Relaxed structures from a DFT study of an N vacancy near the interface of Si3N4 on the polar faces of GaN

They can include metastable forms and reference structures, such as a clean host or a free molecule. Learned potentials proposed many of the starting structures, and made any amorphous part.

A periodic cell (Ga75H21N145Si50, charge -1), relaxed in r2SCAN:
291
Lattice="11.4786 0 0 -0.4415 11.4701 0 -0.2932 -0.2245 23.9293" pbc="T T T"
H 7.254 10.301 0.014
N 10.163 1.229 0.441
N 0.033 6.627 0.539
N 9.185 4.404 0.679
N 1.686 0.428 0.838
N 6.996 1.961 0.794
N 3.84 2.71 0.837
N 0.764 3.564 0.832
N 6.135 4.978 0.762
N 2.166 8.854 0.831
N 10.54 9.633 0.783
N 4.307 11.085 0.775
N 3.057 5.773 0.86
N 8.306 7.354 0.921
N 5.265 8.075 0.893
N 7.421 10.4 1.005
Ga 8.741 2.496 1.252
Ga 10.136 7.837 1.35
Ga 9.235 10.97 1.32
Ga 6.532 0.269 1.448
Ga 0.405 1.676 1.361
Ga 5.694 3.167 1.407
Ga 10.952 4.872 1.418
Ga 4.752 6.257 1.415
Ga 1.783 7.025 1.367
Ga 0.841 10.18 1.392
Ga 3.373 0.896 1.454
Ga 2.584 4.082 1.466
Ga 7.849 5.559 1.46
Ga 3.916 9.335 1.493
Ga 7 8.612 1.558
N 0.355 1.734 3.339
N 8.798 2.498 3.269
N 10.967 4.827 3.336
N 10.106 7.842 3.309
N 9.221 10.932 3.298
N 6.533 0.19 3.4
N 3.471 0.941 3.404
N 5.653 3.253 3.365
N 2.568 3.997 3.407
N 7.876 5.544 3.377
N 4.813 6.311 3.382
N 1.691 7.085 3.35
N 3.905 9.358 3.411
N 0.812 10.118 3.363
N 7.002 8.608 3.461
Ga 1.679 0.442 4.002
Ga 10.091 1.228 4.003
Ga 7.012 1.99 3.965
Ga 3.9 2.728 4.032
Ga 0.8 3.503 4.005
Ga 9.212 4.261 3.988
Ga 6.102 5.024 4.021
Ga 3.021 5.802 3.991
Ga -0.054 6.597 4.023
Ga 8.352 7.33 4.023
Ga 2.117 8.856 4.033
Ga 10.529 9.64 3.988
Ga 7.458 10.422 4.017
Ga 5.228 8.078 4.06
Ga 4.343 11.152 4.06
N 7.006 1.98 5.931
N 9.216 4.265 5.933
N 10.524 9.636 5.943
N 1.681 0.443 5.972
N 10.09 1.208 5.965
N 3.899 2.733 5.978
N 0.803 3.501 5.957
N 6.112 5.024 5.956
N 3.014 5.799 5.95
N -0.071 6.576 5.963
N 8.343 7.337 5.957
N 5.223 8.089 5.989
N 2.119 8.868 5.98
N 7.457 10.408 5.965
N 4.34 11.152 5.999
Ga 6.558 0.2 6.608
Ga 3.441 0.955 6.631
Ga 0.375 1.723 6.641
Ga 8.763 2.483 6.596
Ga 5.672 3.237 6.598
Ga 2.572 4.015 6.606
Ga 10.979 4.787 6.61
Ga 7.883 5.545 6.57
Ga 4.781 6.291 6.602
Ga 1.701 7.077 6.617
Ga 10.102 7.867 6.626
Ga 7.003 8.615 6.588
Ga 3.888 9.363 6.618
Ga 9.22 10.894 6.643
Ga 0.794 10.138 6.656
N 8.76 2.482 8.542
N 5.664 3.229 8.544
N 7.879 5.552 8.494
N 4.785 6.276 8.54
N 6.991 8.62 8.519
N 6.543 0.188 8.562
N 3.435 0.953 8.582
N 0.382 1.717 8.608
N 2.573 4.006 8.556
N 10.992 4.791 8.553
N 1.704 7.078 8.552
N 10.105 7.89 8.56
N 3.881 9.35 8.55
N 0.789 10.129 8.631
N 9.225 10.881 8.607
Ga 9.206 4.294 9.135
Ga 5.228 8.072 9.139
Ga 10.081 1.21 9.22
Ga 6.993 1.972 9.196
Ga 3.893 2.74 9.22
Ga 6.132 5.013 9.166
Ga 3.008 5.79 9.202
Ga -0.073 6.609 9.223
Ga 8.339 7.346 9.159
Ga 2.126 8.846 9.243
Ga 7.44 10.386 9.201
Ga 4.313 11.13 9.183
Ga 1.695 0.427 9.304
Ga 0.826 3.509 9.253
Ga 10.527 9.617 9.388
N 9.203 4.335 11.049
N 8.329 7.378 11.036
N 6.147 4.975 11.114
N 3.019 5.781 11.134
N -0.07 6.653 11.126
N 5.217 8.039 11.062
N 4.271 11.087 11.117
N 10.052 1.236 11.157
N 6.993 1.958 11.159
N 3.896 2.744 11.17
N 0.827 3.51 11.24
N 2.143 8.826 11.193
N 7.417 10.397 11.158
N 1.713 0.417 11.286
N 10.544 9.719 11.45
Ga 6.471 0.153 11.714
Ga 8.772 2.577 11.712
Ga 10.967 4.884 11.652
Ga 7.891 5.649 11.697
Ga 4.802 6.244 11.702
Ga 6.987 8.577 11.684
Ga 5.667 3.216 11.769
Ga 1.685 7.032 11.825
Ga 3.926 9.271 11.757
Ga 3.486 0.959 11.866
Ga 0.343 1.705 11.862
Ga 2.6 4.043 11.916
Ga 9.11 10.986 11.904
Ga 0.923 10.082 12.033
Ga 10.034 7.991 12.322
H 0.189 1.526 13.402
N 6.089 0.015 13.545
H 3.768 1.123 13.452
N 8.904 3.009 13.562
N 10.835 5.179 13.583
N 8.158 5.895 13.606
N 4.998 6.085 13.604
N 6.803 8.354 13.574
N 2.957 4.218 13.793
N 1.639 6.982 13.772
N 4.037 8.695 13.763
N 9.004 0.032 13.937
N 5.577 3.134 13.859
H 0.002 4.497 14.003
Si 8.331 7.635 13.958
N 1.531 9.747 13.978
H 6.552 3.375 14.076
Si 9.168 4.65 14.078
H 4.282 9.626 14.132
Si -0.061 6.861 14.157
Si 5.427 7.601 14.206
Si 4.55 4.63 14.348
H 0.451 2.648 14.453
Si 2.422 8.303 14.492
H 9.302 11.008 14.485
Si 5.575 1.338 14.568
Si 6.943 11.193 14.613
Si 8.805 1.756 14.71
N 0.561 3.372 15.17
N 7.231 1.391 15.285
Si 2.181 3.888 15.265
Si 0.898 10.58 15.253
N 1.529 0.792 15.492
N 9.21 4.363 15.743
N 8.532 7.973 15.73
N 10.671 10.646 15.668
N 4.648 0.445 15.908
N 10.081 1.846 15.902
N 3.374 2.724 15.858
N 5.706 7.641 15.916
N 6.582 10.186 15.919
N -0.347 6.807 15.96
N 4.713 4.819 16.083
Si 10.607 3.469 16.16
N 2.822 8.041 16.199
Si -0.106 0.814 16.255
Si 3.02 1.162 16.282
N 1.965 5.241 16.393
H 9.088 5.155 16.36
Si 7.066 8.6 16.389
Si 9.829 7.606 16.807
Si 4.398 7.927 16.924
N 1.296 10.036 16.904
Si 5.272 10.861 16.915
H 6.419 2.047 17.049
Si 4.543 3.333 16.982
Si 0.509 5.766 17.117
Si 3.458 5.387 17.196
Si -0.359 10.21 17.292
N 11.074 4.216 17.601
Si 2.52 9.166 17.599
N 4.262 9.578 17.553
N 5.703 2.352 17.717
H 6.807 6.043 17.807
N 2.589 1.346 17.931
N 10.311 8.917 17.913
N -0.146 0.33 17.988
N 9.394 6.459 18.02
N 4.081 6.683 18.107
N 7.113 8.761 18.12
N 6.869 0.119 18.167
N 3.505 3.997 18.202
H 2.037 0.61 18.342
H 8.751 2.14 18.633
N 0.614 6.75 18.567
Si 7.936 5.999 18.748
Si 2.672 2.729 18.934
Si 7.388 10.353 18.858
Si 10.066 3.888 19.033
Si 5.935 1.271 19.144
N 9.642 2.208 19.121
N 8.358 4.437 19.308
Si 10.563 6.517 19.317
N 2.116 8.844 19.336
Si 10.367 0.687 19.406
N 8.99 10.669 19.491
Si 10.119 9.289 19.615
Si 6.512 8.121 19.689
Si 4.28 6.272 19.823
N 4.989 -0.059 19.95
Si 1.603 7.265 19.932
N 1.291 3.025 19.958
N 3.802 2.305 20.134
N 10.923 4.989 20.055
N 5.431 4.901 20.171
N 7.508 6.855 20.215
N 2.564 5.858 20.27
N 9.905 7.762 20.287
N 4.908 7.92 20.264
N 6.649 9.748 20.295
N 6.407 2.48 20.359
Si 7.117 4.053 20.418
N 2.148 0.314 20.511
Si 1.116 4.655 20.599
N -0.024 9.884 20.579
Si 1.724 10.058 20.578
Si 3.782 0.739 20.793
Si 4.902 3.363 20.754
Si 4.791 9.733 20.79
Si 1.134 1.596 21.049
N 10.993 0.933 21.128
H -0.388 10.695 21.094
Si 8.702 7.363 21.444
H 0.16 8.231 21.515
N 0.705 7.37 21.561
N 3.148 9.873 21.669
Si 7.27 10.084 21.898
N 8.372 0.276 22.139
N 7.369 4.305 22.163
N 0.768 4.826 22.311
N 8.214 8.736 22.3
N 4.526 3.631 22.415
N 9.549 6.024 22.353
N 5.542 10.142 22.392
H 7.572 0.809 22.501
N 4.085 0.933 22.472
Si 9.809 1.254 22.493
N 1.679 2.298 22.534
N 10.124 3.03 22.516
H 5.499 6.117 22.566
Si -0.162 6.237 22.641
Si 8.972 4.394 22.83
Si 5.794 4.719 22.941
Si 3.433 2.401 23.044
Si 0.384 3.35 23.038
Si 4.061 10.82 22.952
H 1.927 8.628 23.738
H 10.177 9.393 23.691
H 7.962 7.281 23.838
H 5.01 7.905 23.802

A periodic cell (Ga75H21N145Si50, charge +2, net moment 1 μB), relaxed in r2SCAN:
291
Lattice="11.4786 0 0 -0.4415 11.4701 0 -0.2932 -0.2245 23.9293" pbc="T T T"
H 7.238 10.313 0.012
N 10.155 1.234 0.44
N 0.024 6.631 0.54
N 9.184 4.403 0.68
N 1.682 0.437 0.833
N 6.989 1.968 0.791
N 3.837 2.715 0.83
N 0.756 3.566 0.833
N 6.131 4.982 0.757
N 2.165 8.864 0.821
N 10.533 9.637 0.778
N 4.303 11.09 0.772
N 8.294 7.356 0.917
N 5.26 8.086 0.879
N 3.041 5.777 1.03
N 7.413 10.409 1.002
Ga 8.735 2.496 1.251
Ga 10.115 7.849 1.347
Ga 9.226 10.975 1.315
Ga 6.528 0.276 1.447
Ga 3.372 0.889 1.449
Ga 0.387 1.667 1.36
Ga 5.694 3.167 1.41
Ga 10.938 4.871 1.423
Ga 4.838 6.283 1.426
Ga 1.701 7.095 1.399
Ga 0.828 10.194 1.385
Ga 2.546 3.985 1.495
Ga 7.857 5.56 1.46
Ga 3.914 9.349 1.491
Ga 7.003 8.626 1.555
N 0.351 1.74 3.336
N 8.792 2.504 3.269
N 10.961 4.832 3.341
N 10.1 7.845 3.309
N 9.215 10.935 3.296
N 6.529 0.195 3.399
N 3.467 0.948 3.399
N 5.647 3.26 3.366
N 2.563 4.008 3.41
N 7.867 5.55 3.378
N 4.795 6.312 3.37
N 1.69 7.084 3.35
N 3.901 9.363 3.407
N 0.809 10.12 3.357
N 6.995 8.61 3.458
Ga 1.675 0.448 3.993
Ga 10.084 1.233 3.996
Ga 7.011 1.993 3.962
Ga 3.904 2.724 4.035
Ga 0.782 3.505 4.011
Ga 9.202 4.264 3.99
Ga 6.102 5.021 4.023
Ga 3.014 5.805 4.015
Ga -0.072 6.598 4.026
Ga 8.345 7.335 4.022
Ga 2.117 8.873 4.032
Ga 10.523 9.647 3.981
Ga 7.452 10.428 4.012
Ga 5.224 8.094 4.059
Ga 4.341 11.16 4.057
N 7.001 1.986 5.93
N 9.21 4.275 5.941
N 10.522 9.643 5.94
N 1.68 0.451 5.964
N 10.087 1.218 5.96
N 3.894 2.741 5.977
N 0.802 3.51 5.959
N 6.108 5.034 5.959
N 3.012 5.806 5.958
N -0.072 6.582 5.967
N 8.339 7.343 5.962
N 5.221 8.092 5.989
N 2.119 8.871 5.976
N 7.45 10.411 5.964
N 4.336 11.157 5.997
Ga 6.554 0.207 6.599
Ga 3.438 0.96 6.624
Ga 0.372 1.726 6.629
Ga 8.758 2.488 6.589
Ga 5.668 3.241 6.593
Ga 2.57 4.017 6.608
Ga 10.974 4.79 6.604
Ga 7.879 5.554 6.572
Ga 4.78 6.299 6.606
Ga 1.699 7.086 6.613
Ga 10.096 7.878 6.611
Ga 7.001 8.622 6.585
Ga 3.888 9.37 6.613
Ga 0.795 10.148 6.636
Ga 9.213 10.905 6.622
N 8.756 2.491 8.541
N 5.661 3.234 8.542
N 7.876 5.568 8.514
N 4.781 6.285 8.547
N 6.995 8.621 8.533
N 6.542 0.192 8.56
N 3.437 0.962 8.577
N 0.383 1.725 8.601
N 2.572 4.014 8.561
N 10.99 4.796 8.561
N 1.701 7.085 8.557
N 10.103 7.902 8.565
N 3.884 9.354 8.55
N 0.798 10.141 8.616
N 9.217 10.897 8.591
Ga 9.2 4.293 9.126
Ga 8.339 7.355 9.14
Ga 5.226 8.08 9.136
Ga 10.083 1.221 9.201
Ga 6.988 1.976 9.187
Ga 3.892 2.744 9.216
Ga 0.83 3.508 9.242
Ga 6.12 5.013 9.154
Ga 3.008 5.794 9.197
Ga -0.073 6.608 9.171
Ga 2.128 8.86 9.227
Ga 7.438 10.399 9.191
Ga 4.313 11.14 9.173
Ga 1.7 0.44 9.289
Ga 10.532 9.658 9.324
N 10.062 1.235 11.142
N 9.197 4.333 11.054
N 6.135 4.98 11.108
N 3.003 5.795 11.142
N -0.085 6.645 11.114
N 8.354 7.376 11.073
N 5.237 8.043 11.072
N 4.271 11.093 11.11
N 6.99 1.96 11.156
N 3.891 2.751 11.171
N 0.828 3.519 11.242
N 2.141 8.832 11.186
N 7.425 10.396 11.159
N 1.71 0.421 11.275
N 10.534 9.703 11.425
Ga 10.962 4.847 11.637
Ga 6.468 0.157 11.711
Ga 8.769 2.556 11.695
Ga 7.864 5.607 11.686
Ga 4.793 6.25 11.702
Ga 6.983 8.594 11.681
Ga 3.931 9.285 11.742
Ga 5.662 3.211 11.773
Ga 1.686 7.049 11.794
Ga 3.486 0.961 11.864
Ga 0.346 1.704 11.862
Ga 2.604 4.044 11.922
Ga 10.067 7.867 11.902
Ga 9.112 11.006 11.89
Ga 0.931 10.103 12.024
H 3.774 1.123 13.449
H 0.198 1.519 13.399
N 6.095 -0.006 13.542
N 8.948 2.958 13.549
N 10.796 5.2 13.58
N 8.122 5.789 13.614
N 5.022 6.1 13.598
N 6.964 8.29 13.575
N 1.443 7.116 13.737
N 4.067 8.689 13.743
N 2.95 4.282 13.794
N 9.024 0 13.935
N 5.573 3.135 13.857
H -0.016 4.524 14.027
N 1.561 9.798 13.964
H 6.546 3.372 14.084
Si 9.161 4.564 14.088
Si 8.346 7.41 14.111
H 4.286 9.629 14.113
Si 5.483 7.608 14.195
Si -0.131 6.763 14.264
H 0.444 2.659 14.442
Si 4.558 4.645 14.351
Si 2.412 8.352 14.492
H 9.32 10.98 14.492
Si 5.577 1.327 14.563
Si 6.953 11.191 14.61
Si 8.83 1.72 14.713
N 0.544 3.415 15.127
N 7.247 1.384 15.266
Si 2.179 3.898 15.259
Si 0.907 10.6 15.255
N 1.52 0.808 15.5
N 10.68 10.63 15.672
N 3.369 2.734 15.843
N 9.212 4.334 15.751
N 8.531 7.923 15.775
N 4.652 0.451 15.901
N 10.098 1.834 15.907
N 5.724 7.644 15.901
N 6.593 10.182 15.912
N -0.381 6.804 15.982
N 4.714 4.829 16.08
Si 10.618 3.453 16.175
N 2.827 8.038 16.167
Si -0.104 0.796 16.276
Si 3.021 1.173 16.281
H 9.056 5.118 16.371
N 1.957 5.256 16.382
Si 7.061 8.609 16.414
Si 9.822 7.602 16.883
Si 4.402 7.923 16.904
N 1.309 10.029 16.893
Si 5.277 10.866 16.915
Si 4.542 3.337 16.978
H 6.426 2.06 17.056
Si 3.454 5.391 17.193
Si 0.514 5.741 17.153
Si -0.343 10.197 17.3
N 4.269 9.57 17.531
N 11.083 4.211 17.609
Si 2.531 9.166 17.603
N 5.7 2.356 17.714
H 6.819 6.032 17.818
N 2.594 1.351 17.927
N 10.32 8.913 17.932
N -0.136 0.313 17.997
N 9.402 6.438 18.054
N 4.075 6.692 18.094
N 7.123 8.761 18.128
N 6.868 0.118 18.162
N 3.497 4.002 18.191
H 2.058 0.607 18.346
H 8.757 2.138 18.646
N 0.613 6.747 18.572
Si 7.935 5.985 18.776
Si 2.673 2.731 18.933
Si 7.39 10.359 18.867
Si 5.929 1.27 19.143
N 9.656 2.201 19.116
Si 10.076 3.879 19.058
N 8.371 4.427 19.33
N 2.117 8.846 19.331
Si 10.373 0.68 19.416
Si 10.571 6.511 19.353
N 8.993 10.666 19.497
Si 10.12 9.293 19.641
Si 6.516 8.122 19.701
Si 4.289 6.275 19.817
N 4.987 -0.065 19.943
Si 1.613 7.268 19.935
N 1.298 3.027 19.963
N 3.809 2.305 20.125
N 10.944 4.982 20.075
N 5.436 4.902 20.168
N 7.509 6.855 20.229
N 2.573 5.86 20.27
N 9.907 7.763 20.304
N 4.908 7.921 20.258
N 6.651 9.749 20.3
N 6.404 2.475 20.363
Si 7.123 4.037 20.426
N 2.151 0.316 20.505
Si 1.143 4.655 20.61
N -0.019 9.883 20.594
Si 1.727 10.062 20.581
Si 4.9 3.368 20.749
Si 3.785 0.74 20.787
Si 4.792 9.733 20.791
Si 1.137 1.593 21.049
N 10.996 0.932 21.133
H -0.379 10.694 21.113
Si 8.7 7.367 21.458
H 0.174 8.236 21.519
N 0.712 7.369 21.561
N 3.148 9.87 21.67
Si 7.271 10.089 21.903
N 8.371 0.281 22.136
N 7.371 4.3 22.169
N 0.801 4.837 22.336
N 8.213 8.739 22.311
N 4.512 3.646 22.414
N 9.553 6.022 22.357
N 5.541 10.14 22.395
H 7.567 0.82 22.481
N 4.09 0.936 22.466
Si 9.808 1.253 22.491
N 1.68 2.299 22.535
N 10.132 3.035 22.516
H 5.498 6.122 22.566
Si -0.164 6.241 22.635
Si 8.975 4.394 22.832
Si 5.8 4.72 22.928
Si 4.061 10.821 22.947
Si 3.432 2.397 23.032
Si 0.382 3.347 23.034
H 1.921 8.64 23.728
H 10.166 9.397 23.686
H 7.949 7.288 23.835
H 5.019 7.926 23.789

A periodic cell (Ga75H21N145Si50, net moment 1 μB), relaxed in r2SCAN:
291
Lattice="11.4786 0 0 -0.4415 11.4701 0 -0.2932 -0.2245 23.9293" pbc="T T T"
H 7.246 10.303 0.017
N 10.161 1.23 0.443
N 0.032 6.628 0.543
N 9.185 4.404 0.684
N 1.684 0.43 0.842
N 6.994 1.964 0.799
N 3.84 2.711 0.839
N 0.763 3.565 0.836
N 6.134 4.98 0.765
N 2.164 8.855 0.835
N 10.537 9.634 0.786
N 4.306 11.085 0.775
N 3.055 5.774 0.866
N 8.304 7.355 0.925
N 5.263 8.077 0.897
N 7.418 10.402 1.007
Ga 8.739 2.498 1.253
Ga 9.231 10.972 1.319
Ga 6.53 0.271 1.449
Ga 0.402 1.678 1.363
Ga 5.692 3.17 1.41
Ga 10.951 4.873 1.421
Ga 4.75 6.259 1.417
Ga 1.782 7.027 1.37
Ga 10.134 7.838 1.351
Ga 0.839 10.182 1.393
Ga 3.372 0.897 1.453
Ga 2.583 4.083 1.468
Ga 7.847 5.56 1.462
Ga 3.914 9.337 1.495
Ga 6.998 8.614 1.559
N 0.351 1.74 3.342
N 8.793 2.503 3.273
N 10.963 4.831 3.341
N 10.101 7.845 3.313
N 9.216 10.936 3.3
N 6.528 0.194 3.402
N 3.467 0.945 3.405
N 5.649 3.258 3.37
N 2.564 4.001 3.411
N 7.871 5.548 3.382
N 4.808 6.315 3.387
N 1.686 7.089 3.356
N 3.901 9.362 3.415
N 0.808 10.121 3.366
N 6.997 8.612 3.464
Ga 1.675 0.447 3.995
Ga 10.086 1.234 3.999
Ga 7.008 1.995 3.961
Ga 3.895 2.732 4.03
Ga 0.796 3.508 4.005
Ga 9.208 4.266 3.989
Ga 6.097 5.028 4.021
Ga 3.016 5.807 3.99
Ga -0.059 6.601 4.023
Ga 8.347 7.334 4.021
Ga 2.112 8.86 4.032
Ga 10.524 9.645 3.983
Ga 7.452 10.426 4.012
Ga 5.223 8.082 4.059
Ga 4.338 11.156 4.058
N 6.999 1.986 5.932
N 9.21 4.274 5.941
N 10.517 9.644 5.944
N 1.675 0.451 5.971
N 10.084 1.217 5.965
N 3.891 2.74 5.98
N 0.796 3.511 5.963
N 6.105 5.031 5.962
N 3.006 5.807 5.956
N -0.078 6.583 5.969
N 8.335 7.343 5.962
N 5.216 8.095 5.993
N 2.113 8.873 5.983
N 7.448 10.414 5.965
N 4.333 11.158 6.001
Ga 6.55 0.207 6.601
Ga 3.434 0.962 6.626
Ga 0.369 1.73 6.633
Ga 8.755 2.49 6.59
Ga 5.664 3.242 6.594
Ga 2.566 4.021 6.603
Ga 10.972 4.795 6.61
Ga 7.874 5.552 6.569
Ga 4.772 6.297 6.599
Ga 1.692 7.083 6.616
Ga 10.093 7.876 6.616
Ga 6.994 8.623 6.582
Ga 3.881 9.37 6.614
Ga 0.79 10.147 6.643
Ga 9.21 10.905 6.629
N 8.75 2.494 8.542
N 5.654 3.235 8.545
N 7.868 5.564 8.504
N 4.772 6.285 8.544
N 6.981 8.627 8.523
N 6.534 0.195 8.562
N 3.428 0.962 8.581
N 0.375 1.728 8.606
N 2.564 4.015 8.56
N 10.983 4.806 8.568
N 1.686 7.085 8.564
N 10.092 7.905 8.562
N 3.872 9.357 8.552
N 0.785 10.141 8.623
N 9.211 10.897 8.596
Ga 9.194 4.3 9.131
Ga 8.325 7.356 9.136
Ga 5.215 8.08 9.133
Ga 10.074 1.223 9.207
Ga 6.983 1.979 9.189
Ga 3.884 2.746 9.216
Ga 0.821 3.516 9.248
Ga 6.115 5.017 9.156
Ga 2.997 5.796 9.199
Ga -0.09 6.623 9.208
Ga 2.118 8.859 9.234
Ga 7.43 10.398 9.191
Ga 4.304 11.139 9.177
Ga 1.689 0.439 9.295
Ga 10.52 9.649 9.349
N 8.317 7.378 11.037
N 10.049 1.243 11.147
N 9.191 4.341 11.053
N 6.127 4.981 11.11
N 2.992 5.794 11.14
N -0.117 6.679 11.146
N 5.212 8.044 11.063
N 4.262 11.094 11.114
N 6.984 1.964 11.157
N 3.883 2.751 11.171
N 0.817 3.527 11.244
N 2.131 8.833 11.191
N 7.412 10.401 11.155
N 1.699 0.422 11.281
N 10.524 9.713 11.424
Ga 6.462 0.159 11.71
Ga 8.762 2.572 11.704
Ga 10.953 4.874 11.653
Ga 7.862 5.627 11.693
Ga 4.782 6.251 11.703
Ga 6.964 8.591 11.677
Ga 5.654 3.215 11.769
Ga 1.67 7.049 11.818
Ga 3.918 9.283 11.75
Ga 3.475 0.962 11.867
Ga 0.336 1.712 11.861
Ga 2.595 4.048 11.923
Ga 9.104 11.004 11.889
Ga 0.912 10.094 12.027
Ga 9.99 7.912 12.054
H 3.757 1.119 13.45
H 0.187 1.529 13.399
N 6.094 0.007 13.543
N 8.927 2.986 13.557
N 10.824 5.188 13.591
N 8.149 5.846 13.604
N 5.009 6.093 13.6
N 6.891 8.322 13.567
N 2.957 4.247 13.797
N 1.557 7.039 13.761
N 4.061 8.692 13.753
N 9.018 0.015 13.931
N 5.577 3.132 13.857
H 0 4.504 14.013
Si 8.383 7.536 13.994
N 1.546 9.764 13.97
H 6.553 3.372 14.073
Si 9.167 4.61 14.086
H 4.292 9.628 14.123
Si 5.469 7.604 14.198
Si -0.078 6.8 14.252
Si 4.558 4.637 14.35
H 0.456 2.648 14.452
Si 2.428 8.325 14.493
H 9.315 10.993 14.482
Si 5.583 1.333 14.571
Si 6.952 11.19 14.608
Si 8.823 1.738 14.71
N 0.561 3.387 15.154
N 7.246 1.385 15.275
Si 2.188 3.888 15.268
Si 0.908 10.584 15.255
N 1.532 0.795 15.496
N 9.216 4.346 15.749
N 8.559 7.954 15.73
N 10.682 10.634 15.672
N 4.658 0.443 15.906
N 10.096 1.835 15.901
N 3.381 2.723 15.85
N 5.729 7.64 15.906
N 6.598 10.181 15.912
N -0.344 6.781 15.999
N 4.721 4.819 16.081
Si 10.618 3.457 16.169
N 2.837 8.035 16.184
Si -0.099 0.801 16.266
Si 3.027 1.162 16.283
H 9.08 5.134 16.37
N 1.97 5.239 16.397
Si 7.084 8.6 16.39
Si 9.837 7.596 16.844
Si 4.414 7.92 16.913
N 1.311 10.026 16.898
Si 5.285 10.858 16.916
Si 4.551 3.33 16.981
H 6.433 2.05 17.055
Si 3.467 5.385 17.198
Si 0.523 5.736 17.155
Si -0.343 10.199 17.298
N 4.275 9.569 17.541
N 11.084 4.2 17.61
Si 2.534 9.158 17.603
N 5.71 2.35 17.715
H 6.817 6.032 17.812
N 2.596 1.347 17.928
N 10.325 8.908 17.921
N -0.135 0.318 17.992
N 9.4 6.445 18.036
N 4.091 6.683 18.101
N 7.131 8.757 18.116
N 6.874 0.114 18.164
N 3.511 3.994 18.197
H 2.053 0.607 18.347
N 0.62 6.739 18.581
H 8.749 2.13 18.654
Si 7.939 5.987 18.762
Si 2.681 2.726 18.936
Si 7.397 10.351 18.86
Si 10.07 3.876 19.048
Si 5.935 1.267 19.146
N 9.65 2.197 19.12
N 8.366 4.426 19.318
Si 10.569 6.507 19.339
N 2.123 8.839 19.334
Si 10.376 0.678 19.415
N 8.999 10.662 19.491
Si 10.126 9.284 19.627
Si 6.521 8.118 19.691
Si 4.291 6.268 19.824
N 4.993 -0.067 19.946
Si 1.613 7.261 19.943
N 1.303 3.022 19.962
N 3.818 2.297 20.125
N 10.931 4.978 20.064
N 5.439 4.894 20.168
N 7.513 6.851 20.22
N 2.576 5.855 20.27
N 9.909 7.758 20.296
N 4.915 7.918 20.259
N 6.656 9.744 20.294
N 6.415 2.472 20.362
Si 7.124 4.043 20.427
N 2.154 0.312 20.508
Si 1.128 4.649 20.609
N -0.015 9.88 20.583
Si 1.732 10.056 20.579
Si 3.789 0.734 20.794
Si 4.908 3.359 20.756
Si 4.797 9.729 20.791
N 10.999 0.928 21.132
Si 1.14 1.591 21.053
H -0.379 10.691 21.101
Si 8.705 7.36 21.454
H 0.17 8.228 21.519
N 0.712 7.365 21.564
N 3.154 9.87 21.668
Si 7.274 10.083 21.901
N 8.375 0.275 22.136
N 7.371 4.302 22.169
N 0.776 4.824 22.317
N 8.218 8.735 22.303
N 4.528 3.629 22.414
N 9.554 6.021 22.356
N 5.546 10.141 22.391
H 7.572 0.812 22.485
N 4.089 0.932 22.471
Si 9.811 1.252 22.497
N 1.683 2.296 22.537
N 10.127 3.028 22.517
H 5.5 6.116 22.563
Si -0.158 6.234 22.648
Si 8.975 4.392 22.835
Si 5.794 4.719 22.944
Si 3.437 2.399 23.046
Si 0.387 3.347 23.042
Si 4.065 10.819 22.954
H 1.926 8.629 23.742
H 10.175 9.394 23.694
H 7.958 7.281 23.843
H 5.007 7.905 23.806
